Relaxed structures: R-3m Al4C3(0001) on Pnma LaYO3(110)

6 cells of Al4C3(0001) on 1 of LaYO3(110), with [10-10] along [001]; the film is strained by +4.5% and +1.7% in the plane and −0.7% along its normal. The learned potential PET-MAD placed the film on the substrate, for up to three pairs of terminations. DFT then relaxed up to 6 Å on each side of the interface, with the rest of the substrate held and the rest of the film rigid, and the same atoms of each slab alone.

The interface (72 Al, 54 C, 16 La, 48 O and 16 Y atoms), relaxed in r2SCAN+rVV10:
206
Lattice="5.8676 0 0 0 10.437 0 0 0 57.6" pbc="T T F"
La 0.001 0.406 6.773
O 0.98 8.805 7.096
O 3.73 0.076 7.18
O 5.114 2.582 7.459
Y 3.115 2.029 8.151
Y 0.057 7.206 8.188
O 1.216 0.8 8.701
La 2.731 9.196 8.932
O 2.197 3.803 9.039
O 4.95 5.612 9.351
O 1.75 7.033 9.413
La 0.004 3.44 9.504
O 5.052 8.65 9.521
O 4.035 1.315 9.938
Y 2.986 5.399 10.402
Y 5.862 0.146 10.568
O 1.8 9.455 11.124
O 0.74 2.078 11.476
La 0.102 7.219 11.53
O 4.045 3.841 11.697
O 1.202 5.166 11.832
La 3.013 1.761 12.019
O 3.699 6.891 12.041
O 4.741 10.002 12.357
Y 0 3.62 12.974
Y 2.934 8.839 12.974
O 1.126 7.676 13.591
O 2.17 0.339 13.913
La 2.841 5.522 13.963
O 4.741 2.061 14.144
O 1.808 3.412 14.273
O 5.104 5.134 14.505
La 5.774 10.388 14.455
O 4.06 8.234 14.827
Y 2.934 1.853 15.444
Y 0 7.071 15.444
O 1.808 5.908 16.061
La 0.093 3.754 16.433
O 0.764 9.008 16.383
O 4.06 0.294 16.614
O 1.126 1.644 16.743
La 3.027 8.621 16.924
O 3.697 3.366 16.975
O 4.741 6.466 17.297
Y 0 0.085 17.914
Y 2.934 5.303 17.914
O 1.126 4.141 18.53
La 2.841 1.986 18.903
O 2.17 7.24 18.853
O 4.741 8.963 19.084
O 1.808 10.313 19.213
O 5.104 1.599 19.444
La 5.774 6.853 19.394
O 4.06 4.698 19.767
Y 0 3.536 20.384
Y 2.934 8.754 20.384
O 1.774 2.357 21.023
La 0.09 0.194 21.4
O 0.778 5.446 21.365
O 4.148 7.217 21.517
O 1.147 8.555 21.712
O 3.678 10.295 21.844
La 3.063 5.17 21.884
O 4.755 2.898 22.207
Y 2.965 1.766 22.748
Y 0.046 6.974 22.955
O 1.226 0.565 23.558
La 2.859 8.914 23.811
O 4.69 5.366 23.884
O 2.054 6.662 23.917
O 2.307 3.598 24.132
La 5.804 3.244 24.307
O 5.057 8.542 24.285
O 4.257 1.043 24.471
Y 3.103 5.329 25.301
Y 0.046 10.252 25.318
O 1.931 9.431 25.998
La 3.035 1.764 26.23
O 0.745 1.867 26.196
O 4.368 3.771 26.157
Al 1.518 9.197 27.795
Al 0.929 2.181 28.02
Al 4.25 3.993 27.969
Al 4.259 7.475 28.147
C 2.161 3.937 28.197
Al 1.243 5.712 28.205
C 5.267 9.211 28.242
C 2.292 7.404 28.311
C 5.158 5.74 28.362
C 2.219 0.536 28.464
C 4.954 2.223 28.557
Al 4.195 0.432 28.664
Al 2.248 3.908 30.161
Al 5.356 9.049 30.206
Al 5.142 5.712 30.292
Al 2.28 7.455 30.255
Al 2.115 0.5 30.353
Al 5.136 2.32 30.419
C 4.172 0.456 31.249
C 4.208 7.458 31.247
C 1.228 2.27 31.308
C 4.14 4 31.307
C 1.242 5.706 31.258
C 1.251 9.155 31.301
Al 3.232 9.184 32.238
Al 0.168 0.438 32.269
Al 3.114 2.281 32.271
Al 0.292 4.007 32.264
Al 3.156 5.658 32.251
Al 0.262 7.436 32.263
C 0.248 0.488 34.171
C 3.182 2.228 34.171
C 0.248 3.967 34.171
C 3.182 5.707 34.171
C 0.248 7.446 34.171
C 3.182 9.186 34.171
Al 4.141 0.489 34.495
Al 1.207 2.229 34.495
Al 4.141 3.968 34.495
Al 1.207 5.708 34.495
Al 4.141 7.447 34.495
Al 1.207 9.187 34.495
Al 0.256 0.489 36.301
Al 3.19 2.228 36.301
Al 0.256 3.968 36.301
Al 3.19 5.707 36.301
Al 0.256 7.447 36.301
Al 3.19 9.186 36.301
C 4.149 0.489 36.623
C 1.215 2.228 36.623
C 4.149 3.968 36.623
C 1.215 5.707 36.623
C 4.149 7.447 36.623
C 1.215 9.186 36.623
Al 4.169 0.489 38.536
Al 1.235 2.229 38.536
Al 4.169 3.968 38.536
Al 1.235 5.708 38.536
Al 4.169 7.447 38.536
Al 1.235 9.187 38.536
C 0.242 0.488 39.518
C 3.176 2.228 39.518
C 0.242 3.967 39.518
C 3.176 5.707 39.518
C 0.242 7.446 39.518
C 3.176 9.186 39.518
Al 2.183 0.488 40.501
Al 5.117 2.228 40.501
Al 2.183 3.967 40.501
Al 5.117 5.707 40.501
Al 2.183 7.446 40.501
Al 5.117 9.186 40.501
C 2.204 0.488 42.414
C 5.138 2.228 42.414
C 2.204 3.967 42.414
C 5.138 5.707 42.414
C 2.204 7.446 42.414
C 5.138 9.186 42.414
Al 0.229 0.489 42.738
Al 3.163 2.229 42.738
Al 0.229 3.968 42.738
Al 3.163 5.708 42.738
Al 0.229 7.447 42.738
Al 3.163 9.187 42.738
Al 2.212 0.489 44.543
Al 5.146 2.228 44.543
Al 2.212 3.968 44.543
Al 5.146 5.707 44.543
Al 2.212 7.447 44.543
Al 5.146 9.186 44.543
C 0.237 0.489 44.866
C 3.171 2.228 44.866
C 0.237 3.968 44.866
C 3.171 5.707 44.866
C 0.237 7.447 44.866
C 3.171 9.186 44.866
Al 0.243 0.484 46.778
Al 3.177 2.224 46.778
Al 0.243 3.963 46.778
Al 3.177 5.703 46.778
Al 0.243 7.442 46.778
Al 3.177 9.182 46.778
C 2.18 0.485 47.752
C 5.114 2.225 47.752
C 2.18 3.964 47.752
C 5.114 5.704 47.752
C 2.18 7.443 47.752
C 5.114 9.183 47.752
Al 4.112 0.485 48.741
Al 1.178 2.224 48.741
Al 4.112 3.964 48.741
Al 1.178 5.703 48.741
Al 4.112 7.443 48.741
Al 1.178 9.182 48.741
C 4.122 0.483 50.682
C 1.188 2.223 50.682
C 4.122 3.962 50.682
C 1.188 5.702 50.682
C 4.122 7.441 50.682
C 1.188 9.181 50.682
Al 2.147 0.485 50.875
Al 5.081 2.224 50.875
Al 2.147 3.964 50.875
Al 5.081 5.703 50.875
Al 2.147 7.443 50.875
Al 5.081 9.182 50.875

The strained slab of R-3m Al4C3(0001) alone (72 Al and 54 C atoms), relaxed in r2SCAN+rVV10:
126
Lattice="5.8676 0 0 0 10.437 0 0 0 35.84" pbc="T T F"
Al 4.202 0.488 6.561
Al 1.269 2.228 6.561
Al 4.203 3.966 6.561
Al 1.268 5.706 6.561
Al 4.202 7.446 6.561
Al 1.269 9.185 6.561
C 2.228 0.488 6.749
C 5.163 2.227 6.749
C 2.23 3.967 6.749
C 5.162 5.707 6.749
C 2.229 7.446 6.749
C 5.163 9.186 6.749
Al 2.243 0.488 8.686
Al 5.177 2.228 8.686
Al 2.243 3.968 8.686
Al 5.177 5.707 8.686
Al 2.243 7.446 8.686
Al 5.177 9.186 8.686
C 4.176 0.489 9.681
C 1.243 2.228 9.679
C 4.176 3.968 9.68
C 1.243 5.708 9.681
C 4.176 7.447 9.679
C 1.243 9.187 9.68
Al 0.242 0.49 10.662
Al 3.175 2.229 10.662
Al 0.242 3.968 10.662
Al 3.176 5.708 10.662
Al 0.241 7.447 10.662
Al 3.176 9.187 10.662
C 0.252 0.49 12.573
C 3.186 2.23 12.573
C 0.252 3.969 12.573
C 3.186 5.709 12.573
C 0.252 7.448 12.573
C 3.186 9.188 12.573
Al 4.145 0.491 12.897
Al 1.211 2.231 12.897
Al 4.145 3.97 12.897
Al 1.211 5.71 12.897
Al 4.145 7.449 12.897
Al 1.211 9.189 12.897
Al 0.261 0.491 14.702
Al 3.194 2.23 14.702
Al 0.261 3.97 14.702
Al 3.194 5.709 14.702
Al 0.261 7.449 14.702
Al 3.194 9.188 14.702
C 4.153 0.491 15.025
C 1.22 2.23 15.025
C 4.153 3.97 15.025
C 1.22 5.709 15.025
C 4.153 7.449 15.025
C 1.22 9.188 15.025
Al 4.173 0.491 16.938
Al 1.239 2.231 16.938
Al 4.173 3.97 16.938
Al 1.239 5.71 16.938
Al 4.173 7.449 16.938
Al 1.239 9.189 16.938
C 0.247 0.49 17.92
C 3.18 2.23 17.92
C 0.247 3.969 17.92
C 3.18 5.709 17.92
C 0.247 7.448 17.92
C 3.18 9.188 17.92
Al 2.187 0.49 18.903
Al 5.121 2.23 18.903
Al 2.187 3.969 18.903
Al 5.121 5.709 18.903
Al 2.187 7.448 18.903
Al 5.121 9.188 18.903
C 2.208 0.49 20.815
C 5.142 2.23 20.815
C 2.208 3.969 20.815
C 5.142 5.709 20.815
C 2.208 7.448 20.815
C 5.142 9.188 20.815
Al 0.233 0.491 21.14
Al 3.167 2.231 21.14
Al 0.233 3.97 21.14
Al 3.167 5.71 21.14
Al 0.233 7.449 21.14
Al 3.167 9.189 21.14
Al 2.216 0.491 22.945
Al 5.15 2.23 22.945
Al 2.216 3.97 22.945
Al 5.15 5.709 22.945
Al 2.216 7.449 22.945
Al 5.15 9.188 22.945
C 0.241 0.491 23.267
C 3.175 2.23 23.267
C 0.241 3.97 23.267
C 3.175 5.709 23.267
C 0.241 7.449 23.267
C 3.175 9.188 23.267
Al 0.247 0.486 25.179
Al 3.181 2.226 25.179
Al 0.247 3.965 25.179
Al 3.181 5.705 25.179
Al 0.247 7.444 25.179
Al 3.181 9.184 25.179
C 2.184 0.487 26.154
C 5.118 2.227 26.154
C 2.184 3.966 26.154
C 5.118 5.706 26.154
C 2.184 7.446 26.154
C 5.118 9.185 26.154
Al 4.116 0.487 27.143
Al 1.182 2.227 27.143
Al 4.116 3.966 27.143
Al 1.182 5.705 27.143
Al 4.116 7.445 27.143
Al 1.182 9.184 27.143
C 4.126 0.485 29.084
C 1.192 2.225 29.084
C 4.126 3.965 29.084
C 1.192 5.704 29.084
C 4.126 7.443 29.084
C 1.192 9.183 29.084
Al 2.151 0.487 29.277
Al 5.085 2.226 29.277
Al 2.151 3.966 29.277
Al 5.085 5.705 29.277
Al 2.151 7.445 29.277
Al 5.085 9.184 29.277
